Relaxed structures from a DFT study of these cases:
- interstitial C in TiSi2 (Fddd)
- a neutral Si vacancy in TiSi2 (Fddd)
- C trapped at a vacancy of Si in TiSi2 (Fddd)
- a neutral Ti vacancy in TiSi2 (Fddd)
- C trapped at a vacancy of Ti in TiSi2 (Fddd)
- C migration by the interstitial mechanism in TiSi2 (Fddd)

They can include metastable forms, forms that only their symmetry keeps from distorting, and reference structures, such as a clean host or a free molecule. Many lattices were held, and may come from another functional. Learned potentials proposed many of the starting structures, and made any amorphous part.

A supercell (1 C, 64 Si and 32 Ti atoms), relaxed in r2SCAN:
97
Lattice="0 8.2339 8.5237 0 -8.2339 8.5237 9.5627 -8.2339 0" pbc="T T T"
Ti 4.797 -4.116 0.014
Si 8.365 -8.946 2.126
Ti 8.393 -6.169 2.132
Si 5.992 -4.832 2.13
Si 3.59 -3.392 2.118
Ti 1.191 -2.053 2.126
Si 1.199 0.76 2.115
Si 9.543 -10.994 4.24
Si 4.8 -5.471 4.24
Ti 2.39 -4.116 4.215
Si 4.791 -2.779 4.239
Si 2.386 -1.325 4.243
Si 7.176 -9.569 4.261
Si 7.167 -6.896 4.26
Ti 7.176 -4.112 4.268
Ti 0.002 0.012 4.252
Ti 4.779 -0.002 4.265
Si 2.399 1.343 4.268
Si 9.488 -5.479 4.36
Ti 1.177 -6.185 6.34
Si 3.608 -4.798 6.316
Si 1.172 -3.434 6.317
Ti 3.603 -2.047 6.341
Si 8.38 -13.065 6.401
Ti 8.372 -10.289 6.387
Si 5.984 -8.951 6.391
Si 3.586 -7.529 6.38
Si 8.358 -7.515 6.391
Ti 5.971 -6.177 6.387
Si 8.335 -4.82 6.427
Si 5.963 -3.4 6.401
Ti 8.356 -2.056 6.399
Si 1.194 -0.704 6.38
Si 5.981 -0.711 6.389
Si 3.596 0.726 6.391
Ti 1.199 2.057 6.411
Si 1.176 4.837 6.433
Si 2.512 -5.636 8.297
Si 2.268 -2.597 8.299
Si 7.188 -13.692 8.527
Si 7.2 -11.006 8.533
Si 4.782 -9.572 8.525
Si 9.539 -9.557 8.527
Ti 2.386 -8.24 8.521
Ti 7.171 -8.233 8.536
Si 0.003 -6.897 8.503
Si 4.804 -6.908 8.527
Si 9.56 -6.894 8.525
Si 7.143 -5.46 8.533
Ti 0.071 -4.116 8.537
Ti 4.709 -4.117 8.537
Ti 9.545 -4.116 8.538
Si 7.155 -2.774 8.528
Si 4.777 -1.335 8.503
Si 9.554 -1.341 8.526
Ti 2.394 0.007 8.521
Ti 7.171 0.001 8.52
Si 4.789 1.343 8.526
Si 2.39 2.776 8.533
Si 2.39 5.46 8.533
C 2.39 -4.117 9.465
Ti 5.987 -10.283 10.646
Ti 8.356 -6.182 10.646
Ti 3.549 -6.096 10.632
Ti 1.23 -2.134 10.633
Si 3.581 -0.757 10.639
Si 5.978 0.715 10.649
Ti 3.589 2.055 10.649
Si 1.19 3.395 10.642
Si 8.377 -11.63 10.659
Si 8.377 -8.959 10.662
Si 3.588 -8.93 10.652
Si 5.965 -7.506 10.662
Si 5.966 -4.835 10.659
Si 8.351 -3.399 10.654
Ti 5.95 -2.063 10.656
Si 1.192 0.699 10.652
Si 1.125 -4.865 10.838
Si 3.655 -3.366 10.838
Si 7.173 -9.573 12.787
Si 7.17 -6.892 12.787
Si 4.772 -5.455 12.798
Si 9.552 -5.452 12.762
Ti 7.167 -4.119 12.791
Si 0.007 -2.777 12.799
Si 2.381 -1.34 12.793
Ti 0.001 0.005 12.789
Ti 4.778 -0.01 12.775
Si 2.394 1.327 12.766
Ti 2.39 -4.115 12.892
Si 4.854 -2.752 12.883
Si 8.362 -7.52 14.913
Ti 5.986 -6.176 14.922
Ti 3.58 -2.055 14.935
Si 1.184 -0.724 14.914
Si 3.604 -4.835 14.957
Si 6.007 -3.412 14.95

A supercell (1 C, 64 Si and 32 Ti atoms), relaxed in r2SCAN:
97
Lattice="0 8.2339 8.5237 0 -8.2339 8.5237 9.5627 -8.2339 0" pbc="T T T"
Si 8.358 -8.952 2.109
Ti 8.366 -6.185 2.128
Si 5.981 -4.836 2.124
Si 3.595 -3.398 2.109
Ti 1.195 -2.058 2.096
Si 1.196 0.715 2.118
Si 7.164 -9.565 4.232
Ti 9.546 -8.222 4.219
Ti 2.406 -4.129 4.22
Si 0 -2.762 4.197
Si 4.788 -2.786 4.232
Si 2.39 -1.355 4.197
Ti 4.787 -8.227 4.261
Si 7.156 -6.888 4.251
Si 4.796 -5.463 4.251
Si 9.546 -5.467 4.262
Ti 7.166 -4.124 4.261
Ti 4.771 -0.004 4.26
Si 2.388 1.344 4.261
Ti 8.348 -10.304 6.31
Si 1.192 -3.376 6.275
Ti 3.604 -2.047 6.31
Si 1.197 -0.741 6.275
Si 8.382 -13.064 6.402
Si 5.975 -8.962 6.389
Si 3.593 -7.524 6.398
Si 8.351 -7.502 6.364
Ti 1.205 -6.175 6.38
Ti 5.976 -6.176 6.394
Si 3.601 -4.849 6.364
Si 8.36 -4.827 6.398
Si 5.977 -3.389 6.389
Ti 8.356 -2.048 6.411
Si 5.97 -0.709 6.39
Si 3.571 0.713 6.402
Ti 1.184 2.058 6.38
Si 1.2 4.832 6.41
Si 9.372 -9.348 8.334
Si 2.58 -3.003 8.333
Si 7.177 -13.682 8.523
Si 7.177 -11 8.508
Si 4.782 -9.576 8.525
Ti 2.392 -8.231 8.521
Ti 7.158 -8.214 8.527
Si 0.002 -6.866 8.516
Si 4.781 -6.896 8.527
Si 2.389 -5.478 8.533
Si 7.171 -5.455 8.527
Ti 4.794 -4.137 8.527
Ti 9.56 -4.12 8.521
Ti 0.064 -3.992 8.527
Si 7.17 -2.775 8.525
Si 4.776 -1.351 8.508
Si 9.56 -1.339 8.519
Ti 2.325 -0.125 8.527
Ti 7.165 0.009 8.514
Si 4.775 1.331 8.523
Si 0.001 1.361 8.533
Si 2.387 2.749 8.516
Si 2.393 5.456 8.519
C 1.195 -2.059 8.917
Ti 5.98 -10.295 10.65
Si 3.596 -8.946 10.637
Si 8.356 -3.405 10.637
Ti 5.973 -2.055 10.649
Si 5.972 0.719 10.647
Si 1.194 3.402 10.642
Si 8.361 -11.65 10.688
Si 8.308 -8.919 10.69
Si 5.97 -7.506 10.663
Ti 3.591 -6.189 10.66
Ti 8.361 -6.162 10.66
Si 1.188 -4.887 10.68
Si 5.982 -4.845 10.663
Si 3.644 -3.432 10.69
Si 3.591 -0.701 10.688
Si 1.202 0.771 10.68
Ti 3.586 2.068 10.652
Ti 1.195 -2.058 10.817
Si 7.158 -9.587 12.797
Si 7.173 -6.893 12.792
Si 4.779 -5.458 12.792
Ti 2.389 -4.114 12.798
Ti 7.181 -4.113 12.784
Si 4.794 -2.764 12.797
Ti 0.001 -0.003 12.798
Si 2.406 1.35 12.786
Si 0.002 2.773 12.785
Si 9.522 -11.056 12.861
Si 2.43 -1.295 12.861
Si 8.37 -7.501 14.916
Ti 5.976 -6.176 14.924
Si 3.582 -4.85 14.916
Si 5.983 -3.409 14.914
Ti 3.596 -2.069 14.935
Si 1.189 -0.715 14.933
Ti 4.788 -4.127 17.038

A supercell (1 C, 64 Si and 32 Ti atoms), relaxed in r2SCAN:
97
Lattice="0 8.2339 8.5237 0 -8.2339 8.5237 9.5627 -8.2339 0" pbc="T T T"
Si 8.36 -8.949 2.129
Ti 8.363 -6.19 2.126
Si 5.979 -4.823 2.129
Si 3.6 -3.337 2.131
Ti 1.2 -2.002 2.13
Si 1.196 0.705 2.132
Si 7.174 -9.569 4.26
Ti 4.803 -8.214 4.287
Si 7.186 -6.889 4.273
Si 9.545 -5.462 4.268
Si 4.81 -5.402 4.282
Ti 7.165 -4.115 4.278
Ti 2.412 -4.032 4.281
Si 0.003 -2.747 4.257
Si 4.795 -2.746 4.264
Si 2.395 -1.31 4.271
Ti 0.003 -0.005 4.269
Si 2.385 1.355 4.272
Si 8.363 -13.082 6.389
Ti 8.359 -10.296 6.388
Si 5.985 -8.956 6.395
Si 3.6 -7.526 6.414
Si 8.367 -7.524 6.394
Ti 1.198 -6.17 6.392
Ti 5.982 -6.173 6.403
Si 3.587 -4.825 6.394
Si 8.366 -4.839 6.403
Si 1.181 -3.398 6.394
Si 5.976 -3.393 6.403
Ti 3.58 -2.059 6.39
Ti 8.361 -2.064 6.395
Si 1.195 -0.715 6.419
Si 5.973 -0.714 6.39
Si 3.56 0.714 6.435
Ti 1.187 2.062 6.402
Si 1.191 4.843 6.396
Si 9.561 -15.142 8.515
Si 7.164 -13.693 8.518
Ti 9.548 -12.383 8.518
Si 7.15 -11.017 8.511
Si 4.774 -9.579 8.514
Si 9.536 -9.616 8.516
Ti 2.383 -8.245 8.509
Ti 7.163 -8.242 8.518
Si 4.782 -6.896 8.528
Si 9.55 -6.941 8.519
Si 2.405 -5.475 8.518
Si 7.177 -5.461 8.526
Ti 4.793 -4.129 8.524
Si 2.409 -2.824 8.499
Si 7.174 -2.784 8.53
Si 4.763 -1.371 8.516
Si 9.555 -1.339 8.515
Ti 7.161 0 8.517
Si 4.778 1.349 8.533
Si 2.382 2.79 8.525
Ti -0.001 4.119 8.523
Ti 4.767 4.114 8.521
Si 2.39 5.471 8.52
Ti 2.338 -0.02 8.635
Si 8.291 -11.682 10.642
Ti 5.976 -10.282 10.649
Si 8.314 -8.984 10.642
Si 3.617 -3.44 10.646
Ti 1.122 -2.328 10.611
Si 3.596 -8.934 10.655
Si 5.98 -7.513 10.656
Ti 3.591 -6.185 10.657
Ti 8.38 -6.166 10.658
Si 1.187 -4.976 10.652
Si 5.989 -4.84 10.657
Si 8.366 -3.381 10.655
Ti 5.966 -2.053 10.658
Si 3.736 -0.577 10.653
Si 6.01 0.765 10.671
Si 1.221 1.186 10.671
Ti 3.617 2.157 10.666
Si 1.215 3.607 10.675
C 1.727 -0.546 11.04
Si 2.37 -1.38 12.738
Ti 0.071 -0.002 12.68
Si 9.517 -11.059 12.806
Si 7.17 -9.579 12.787
Ti 4.781 -8.211 12.801
Si 7.184 -6.884 12.783
Si 4.786 -5.45 12.787
Ti 2.38 -4.099 12.764
Ti 7.182 -4.114 12.784
Si 4.803 -2.792 12.787
Si 0.03 2.811 12.786
Si 2.513 1.517 12.851
Si 8.385 -7.528 14.887
Ti 5.973 -6.192 14.913
Si 3.573 -4.841 14.903
Si 5.972 -3.414 14.915
Ti 3.581 -2.047 14.893
Si 1.183 -0.715 14.874

A supercell (1 C, 64 Si and 32 Ti atoms), relaxed in r2SCAN:
97
Lattice="0 8.2339 8.5237 0 -8.2339 8.5237 9.5627 -8.2339 0" pbc="T T T"
Si 8.365 -8.955 2.13
Ti 8.381 -6.183 2.127
Si 5.983 -4.838 2.137
Si 3.586 -3.402 2.141
Ti 1.2 -2.055 2.139
Si 1.202 0.685 2.122
Si 9.546 -11.002 4.246
Si 7.172 -9.569 4.261
Ti 4.787 -8.23 4.267
Ti 9.557 -8.229 4.255
Si 7.171 -6.874 4.261
Si 4.778 -5.448 4.262
Ti 2.383 -4.129 4.263
Ti 7.171 -4.096 4.262
Si 4.75 -2.77 4.309
Si 2.394 -1.341 4.306
Ti 4.779 0.004 4.262
Si 2.382 1.328 4.26
Si 0.002 2.786 4.261
Si 8.36 -13.092 6.377
Ti 8.371 -10.293 6.385
Si 5.979 -8.955 6.393
Si 3.58 -7.549 6.401
Si 8.345 -7.503 6.381
Ti 1.179 -6.219 6.375
Ti 5.963 -6.182 6.396
Si 3.562 -4.862 6.399
Si 8.36 -4.837 6.386
Si 1.125 -3.437 6.352
Si 5.967 -3.41 6.4
Ti 8.362 -2.072 6.374
Si 1.156 -0.674 6.399
Si 5.963 -0.71 6.392
Si 3.612 0.755 6.373
Ti 1.193 2.072 6.393
Si 1.196 4.832 6.382
Ti 3.499 -2.061 6.543
Si 9.549 -15.18 8.516
Si 7.179 -13.691 8.524
Ti 9.544 -12.41 8.517
Ti 4.789 -12.343 8.529
Si 7.171 -11.023 8.521
Si 4.796 -9.594 8.527
Si 9.496 -9.572 8.496
Ti 2.391 -8.328 8.523
Ti 7.171 -8.234 8.524
Si 4.795 -6.946 8.531
Si 9.515 -6.859 8.517
Si 2.39 -5.771 8.523
Si 7.165 -5.456 8.523
Ti 4.798 -4.174 8.53
Ti 9.555 -4.109 8.518
Si 2.391 -3.413 8.525
Si 7.173 -2.788 8.526
C 2.373 -1.644 8.52
Si 9.548 -1.36 8.52
Si 4.848 -1.335 8.549
Ti 7.173 0 8.523
Ti 2.391 0.241 8.523
Si 4.829 1.375 8.53
Si 2.39 2.893 8.524
Si 2.391 5.456 8.524
Ti 1.28 -2.063 10.505
Si 8.377 -11.645 10.647
Si 1.218 -4.862 10.649
Si 3.625 -0.673 10.646
Ti 5.982 -10.305 10.672
Si 3.594 -8.974 10.669
Si 8.382 -8.945 10.654
Si 5.984 -7.535 10.659
Ti 3.602 -6.218 10.671
Ti 8.36 -6.177 10.659
Si 5.983 -4.857 10.669
Si 3.655 -3.436 10.695
Si 8.364 -3.404 10.651
Ti 5.973 -2.059 10.662
Si 5.998 0.73 10.665
Si 1.169 0.756 10.674
Ti 3.588 2.072 10.655
Si 1.178 3.412 10.656
Si 0.031 -2.77 12.739
Si 2.387 -1.342 12.741
Si 7.172 -9.579 12.785
Si 7.172 -6.895 12.785
Si 4.786 -5.463 12.787
Si 9.558 -5.463 12.783
Ti 2.398 -4.13 12.783
Ti 7.172 -4.121 12.785
Si 4.797 -2.768 12.801
Ti 0.002 0.003 12.784
Si 2.399 1.328 12.787
Si 8.36 -7.535 14.911
Ti 5.984 -6.177 14.912
Si 3.603 -4.822 14.914
Si 5.979 -3.405 14.919
Ti 3.581 -2.055 14.908
Si 1.187 -0.74 14.901

A supercell (1 C, 64 Si and 32 Ti atoms), relaxed in r2SCAN:
97
Lattice="0 8.2339 8.5237 0 -8.2339 8.5237 9.5627 -8.2339 0" pbc="T T T"
Ti 4.777 -4.116 0.007
Si 8.379 -8.947 2.129
Ti 8.374 -6.165 2.127
Si 5.973 -4.838 2.131
Si 3.574 -3.399 2.137
Ti 1.197 -2.047 2.127
Si 1.202 0.719 2.119
Ti 4.863 -8.223 4.25
Si 7.213 -9.582 4.263
Si 7.193 -6.887 4.263
Si 4.788 -5.445 4.264
Ti 2.384 -4.139 4.271
Ti 7.16 -4.126 4.261
Si 0.012 -2.766 4.266
Si 4.759 -2.784 4.267
Si 2.387 -1.342 4.263
Ti 0.013 0.005 4.26
Ti 4.762 -0.005 4.256
Si 2.393 1.329 4.26
Si 0 2.765 4.262
Si 8.373 -13.071 6.401
Ti 8.382 -10.292 6.406
Si 6.002 -8.963 6.392
Si 3.611 -7.526 6.372
Si 8.367 -7.526 6.383
Ti 1.189 -6.156 6.402
Ti 5.983 -6.18 6.393
Si 3.586 -4.839 6.405
Si 8.368 -4.83 6.387
Si 1.2 -3.389 6.407
Si 5.965 -3.401 6.39
Ti 3.575 -2.061 6.404
Ti 8.351 -2.051 6.395
Si 1.195 -0.723 6.396
Si 5.962 -0.699 6.389
Si 3.584 0.712 6.401
Ti 1.198 2.069 6.388
Si 1.209 4.877 6.391
Si 9.562 -15.129 8.525
Si 7.174 -13.691 8.529
Si 7.183 -10.989 8.54
Si 4.786 -9.574 8.519
Ti 2.372 -8.242 8.475
Ti 7.166 -8.228 8.514
Si 4.772 -6.886 8.519
Si 9.534 -6.88 8.491
Si 7.173 -5.451 8.516
Si 2.386 -5.449 8.523
Ti 0.001 -4.116 8.531
Ti 4.78 -4.117 8.529
Si 7.176 -2.785 8.523
Si 4.808 -1.377 8.502
Si 0.004 -1.328 8.546
Si 9.546 -1.338 8.527
Ti 2.379 0.005 8.524
Ti 7.168 -0.004 8.524
Si 4.778 1.348 8.532
Si 2.379 2.775 8.53
Ti 0.002 4.124 8.509
Si 2.391 5.453 8.526
Si 2.382 -2.759 8.563
Si 3.726 -0.612 10.55
Si 8.315 -8.969 10.633
Si 3.57 -8.948 10.633
Si 5.949 -7.53 10.638
Ti 6.005 -2.066 10.65
Si 6.017 0.736 10.647
Si 1.146 0.816 10.585
Si 8.352 -11.624 10.654
Ti 5.958 -10.296 10.653
Ti 3.579 -6.166 10.652
Ti 8.361 -6.171 10.654
Si 1.195 -4.824 10.653
Si 5.992 -4.849 10.654
Si 3.609 -3.422 10.664
Si 8.379 -3.388 10.651
Ti 1.194 -1.977 10.745
Ti 3.567 2.053 10.673
Si 1.181 3.431 10.657
Si 2.97 -1.67 12.524
Si 9.505 -11.089 12.794
Si 7.104 -9.599 12.798
Ti 9.373 -8.147 12.765
Si 7.078 -6.864 12.769
Si 4.783 -5.485 12.787
Si 9.558 -5.421 12.791
Ti 2.404 -4.155 12.794
Ti 7.205 -4.133 12.79
Si 4.973 -2.912 12.837
C 1.566 -0.619 12.798
Si 2.419 1.24 12.792
Si 1.145 -0.762 14.812
Ti 5.968 -6.173 14.932
Si 3.593 -4.855 14.93
Ti 3.627 -2.088 14.927
Si 8.336 -7.48 14.954
Si 6.034 -3.422 14.961

A supercell (1 C, 63 Si and 32 Ti atoms), relaxed in r2SCAN:
96
Lattice="0 8.2339 8.5237 0 -8.2339 8.5237 9.5627 -8.2339 0" pbc="T T T"
Si 8.38 -8.935 2.138
Ti 8.396 -6.148 2.134
Si 5.967 -4.83 2.134
Si 3.582 -3.387 2.125
Ti 1.192 -2.058 2.128
Si 1.179 0.762 2.156
Si 7.029 -6.949 4.099
Si 7.172 -9.548 4.271
Ti 4.792 -8.232 4.261
Ti 9.535 -8.161 4.294
Si 4.771 -5.451 4.26
Ti 7.176 -4.182 4.276
Ti 2.393 -4.108 4.263
Si 0.004 -2.768 4.261
Si 4.782 -2.78 4.258
Si 2.377 -1.324 4.256
Ti 4.766 0.009 4.265
Si 2.342 1.407 4.25
C 8.367 -6.215 5.263
Si 8.368 -13.071 6.395
Ti 8.364 -10.286 6.386
Si 5.976 -8.962 6.41
Si 3.588 -7.513 6.394
Ti 1.206 -6.174 6.393
Ti 6.015 -6.188 6.383
Si 3.587 -4.843 6.395
Si 1.197 -3.397 6.39
Si 5.969 -3.409 6.382
Ti 3.585 -2.06 6.385
Ti 8.373 -2.068 6.379
Si 1.213 -0.714 6.387
Si 5.978 -0.716 6.385
Si 3.558 0.716 6.375
Ti 1.122 2.066 6.358
Si 1.19 4.794 6.363
Si 8.327 -4.729 6.484
Si 8.445 -7.652 6.561
Si 9.556 -15.125 8.517
Si 7.173 -13.697 8.532
Si 7.179 -11.021 8.533
Si 4.771 -9.584 8.528
Ti 2.383 -8.228 8.532
Si 4.788 -6.893 8.518
Si 7.175 -5.477 8.544
Si 2.378 -5.445 8.54
Ti 0.002 -4.112 8.517
Ti 4.79 -4.117 8.517
Si 2.399 -2.778 8.52
Si 7.174 -2.773 8.523
Si 0.005 -1.348 8.529
Si 4.782 -1.347 8.518
Si 9.558 -1.336 8.523
Ti 2.392 -0.006 8.526
Ti 7.177 -0.004 8.512
Si 4.748 1.354 8.483
Si 2.374 2.77 8.498
Ti 0.005 4.119 8.535
Ti 4.778 4.114 8.52
Si 2.382 5.453 8.517
Ti 7.156 -8.247 8.566
Si 0.02 1.371 8.558
Si 3.598 -3.404 10.643
Si 5.902 0.693 10.559
Ti 3.586 2.063 10.645
Si 8.401 -11.671 10.691
Ti 5.978 -10.296 10.653
Si 3.578 -8.952 10.658
Si 8.374 -8.966 10.666
Si 5.977 -7.512 10.673
Ti 3.6 -6.179 10.651
Ti 8.371 -6.172 10.674
Si 1.203 -4.834 10.65
Si 5.981 -4.829 10.66
Si 8.37 -3.386 10.657
Ti 1.207 -2.058 10.656
Ti 5.988 -2.047 10.655
Si 3.586 -0.727 10.653
Si 1.21 0.711 10.672
Si 1.201 3.398 10.657
Si 7.173 -9.601 12.778
Si 7.181 -6.905 12.794
Si 4.785 -5.456 12.786
Ti 2.43 -4.098 12.773
Ti 7.178 -4.115 12.788
Si 0.015 -2.833 12.777
Si 4.798 -2.772 12.782
Si 2.391 -1.341 12.789
Ti 0.004 -0.022 12.79
Si 2.396 1.343 12.787
Si 0.008 2.78 12.792
Si 8.374 -7.518 14.911
Ti 5.982 -6.175 14.914
Si 3.583 -4.834 14.914
Si 5.98 -3.399 14.918
Ti 3.587 -2.069 14.91
Si 1.2 -0.734 14.92

A supercell (1 C, 64 Si and 31 Ti atoms), relaxed in r2SCAN:
96
Lattice="0 8.2339 8.5237 0 -8.2339 8.5237 9.5627 -8.2339 0" pbc="T T T"
Ti 1.205 -2.094 1.996
Ti 8.367 -6.145 2.105
Si 5.973 -4.831 2.133
Si 3.583 -3.403 2.118
Si 8.478 -8.885 2.213
Si 1.1 0.626 2.199
Si 9.493 -10.968 4.072
Si 2.421 -1.334 4.075
Si 7.175 -6.868 4.233
Si 7.197 -9.565 4.27
Ti 4.813 -8.227 4.266
Si 4.781 -5.449 4.255
Si 9.549 -5.445 4.263
Ti 7.158 -4.104 4.271
Ti 2.357 -4.05 4.279
Si 4.755 -2.779 4.256
Ti 4.724 -0.012 4.263
Si 2.356 1.31 4.281
C 1.176 -2.124 5.471
Si 8.413 -7.555 6.32
Si 8.376 -13.081 6.409
Ti 8.443 -10.322 6.4
Si 6.013 -8.944 6.39
Si 3.583 -7.511 6.386
Ti 1.199 -6.189 6.385
Ti 5.996 -6.192 6.378
Si 3.609 -4.855 6.388
Si 8.365 -4.843 6.383
Si 5.947 -3.395 6.384
Ti 3.51 -2.048 6.374
Ti 8.346 -2.047 6.372
Si 5.966 -0.712 6.388
Si 3.568 0.723 6.414
Ti 1.194 2.094 6.41
Si 1.193 4.845 6.376
Si 1.011 -0.523 6.525
Si 1.342 -3.606 6.633
Si 7.161 -13.708 8.516
Si 7.18 -10.995 8.527
Si 4.812 -9.59 8.491
Ti 2.378 -8.227 8.513
Ti 7.184 -8.221 8.523
Si 0.009 -6.918 8.524
Si 4.791 -6.906 8.527
Si 9.547 -6.896 8.535
Si 2.385 -5.489 8.542
Si 7.172 -5.457 8.527
Ti 4.782 -4.125 8.532
Si 7.154 -2.761 8.493
Si 4.771 -1.336 8.513
Si 9.535 -1.326 8.484
Ti 7.173 -0.006 8.528
Si 4.783 1.341 8.523
Si 2.406 2.769 8.533
Ti 0.014 4.116 8.504
Si 2.421 5.462 8.465
Ti 9.538 -12.363 8.579
Si 2.415 -2.741 8.604
Si 0.002 -1.352 8.588
Ti 2.389 -0.006 8.551
Si 3.656 -8.932 10.552
Si 8.301 -3.424 10.562
Si 5.982 0.72 10.644
Ti 3.584 2.055 10.649
Si 1.205 3.39 10.65
Si 8.359 -11.617 10.678
Ti 5.973 -10.295 10.651
Si 8.348 -8.938 10.671
Si 5.982 -7.51 10.662
Ti 3.565 -6.209 10.672
Ti 8.366 -6.174 10.671
Si 1.197 -4.86 10.679
Si 5.974 -4.845 10.662
Si 3.609 -3.41 10.679
Ti 1.2 -2.048 10.703
Ti 6 -2.031 10.653
Si 3.589 -0.721 10.671
Si 1.192 0.733 10.665
Si 9.557 -11.031 12.796
Si 7.155 -9.573 12.782
Ti 9.559 -8.226 12.786
Si 7.171 -6.881 12.796
Si 4.768 -5.466 12.79
Ti 2.395 -4.114 12.786
Ti 7.205 -4.109 12.78
Si 4.817 -2.772 12.783
Si 2.396 -1.337 12.799
Si 2.391 1.368 12.778
Si 0.007 2.849 12.795
Si 8.361 -7.512 14.915
Ti 5.977 -6.171 14.916
Si 3.593 -4.83 14.906
Si 5.997 -3.4 14.908
Ti 3.606 -2.058 14.895
Si 1.198 -0.715 14.905
Ti 4.793 -4.122 17.036

A supercell (1 C, 64 Si and 31 Ti atoms), relaxed in r2SCAN:
96
Lattice="0 8.2339 8.5237 0 -8.2339 8.5237 9.5627 -8.2339 0" pbc="T T T"
Ti 4.784 -4.125 0.007
Si 8.504 -8.906 2.013
Ti 8.326 -6.23 2.13
Si 5.983 -4.873 2.147
Si 3.587 -3.405 2.139
Ti 1.182 -2.081 2.103
Si 1.104 0.642 2.198
C 7.104 -8.211 3.265
Ti 4.855 -8.226 4.247
Si 2.382 -1.346 4.237
Ti 4.758 0.003 4.247
Si 4.798 -5.457 4.281
Ti 2.395 -4.126 4.265
Ti 7.165 -4.118 4.268
Si 0.025 -2.789 4.285
Si 4.763 -2.774 4.258
Si 2.37 1.336 4.274
Si 0.016 2.809 4.259
Si 7.046 -9.715 4.481
Si 7.373 -6.767 4.491
Si 1.122 -0.651 6.314
Si 8.376 -13.082 6.389
Si 8.495 -7.643 6.417
Si 3.589 -7.513 6.387
Ti 1.207 -6.183 6.381
Ti 5.974 -6.18 6.431
Si 3.582 -4.841 6.39
Si 8.37 -4.829 6.401
Si 1.206 -3.394 6.39
Si 5.964 -3.391 6.389
Ti 8.353 -2.057 6.369
Ti 3.56 -2.045 6.378
Si 5.963 -0.721 6.35
Si 3.547 0.696 6.361
Ti 1.2 2.093 6.418
Si 1.202 4.848 6.392
Ti 8.382 -10.336 6.455
Si 5.948 -8.911 6.467
Ti 7.173 -0.011 8.424
Si 4.696 1.373 8.414
Si 0.044 6.882 8.429
Si 7.171 -13.708 8.505
Ti 9.554 -12.349 8.517
Si 7.163 -11.012 8.548
Si 4.76 -9.591 8.544
Ti 2.375 -8.227 8.527
Si 0.008 -6.908 8.515
Si 4.771 -6.905 8.543
Si 2.379 -5.46 8.523
Si 7.184 -5.446 8.535
Ti 4.78 -4.12 8.52
Si 2.384 -2.777 8.521
Si 7.168 -2.774 8.519
Si 0.027 -1.325 8.541
Si 4.785 -1.327 8.511
Ti 2.391 -0.008 8.513
Si 0.002 1.346 8.538
Si 2.389 2.775 8.536
Ti 0.001 4.132 8.534
Si 2.403 5.465 8.514
Ti 7.182 -8.227 8.558
Si 5.868 0.769 10.459
Si 3.568 -8.942 10.65
Si 3.591 -0.722 10.645
Si 8.367 -11.651 10.659
Ti 5.977 -10.298 10.659
Si 8.374 -8.96 10.662
Si 5.981 -7.506 10.666
Ti 3.557 -6.188 10.669
Ti 8.365 -6.173 10.662
Si 1.175 -4.873 10.653
Si 5.977 -4.819 10.661
Si 3.595 -3.388 10.652
Si 8.372 -3.311 10.672
Ti 1.209 -2.064 10.669
Ti 6.015 -1.973 10.677
Si 1.209 0.711 10.653
Ti 3.605 2.054 10.652
Si 1.193 3.399 10.661
Si 9.559 -11.032 12.783
Si 7.173 -9.58 12.771
Si 7.178 -6.884 12.778
Si 4.767 -5.456 12.781
Ti 2.386 -4.115 12.77
Ti 7.183 -4.104 12.78
Si 4.768 -2.787 12.782
Si 2.415 -1.344 12.78
Ti 0.016 0 12.771
Si 2.4 1.343 12.776
Si 0.009 2.801 12.783
Si 8.385 -7.517 14.88
Ti 5.985 -6.172 14.893
Si 3.576 -4.833 14.912
Si 5.973 -3.408 14.919
Ti 3.586 -2.063 14.919
Si 1.223 -0.71 14.887
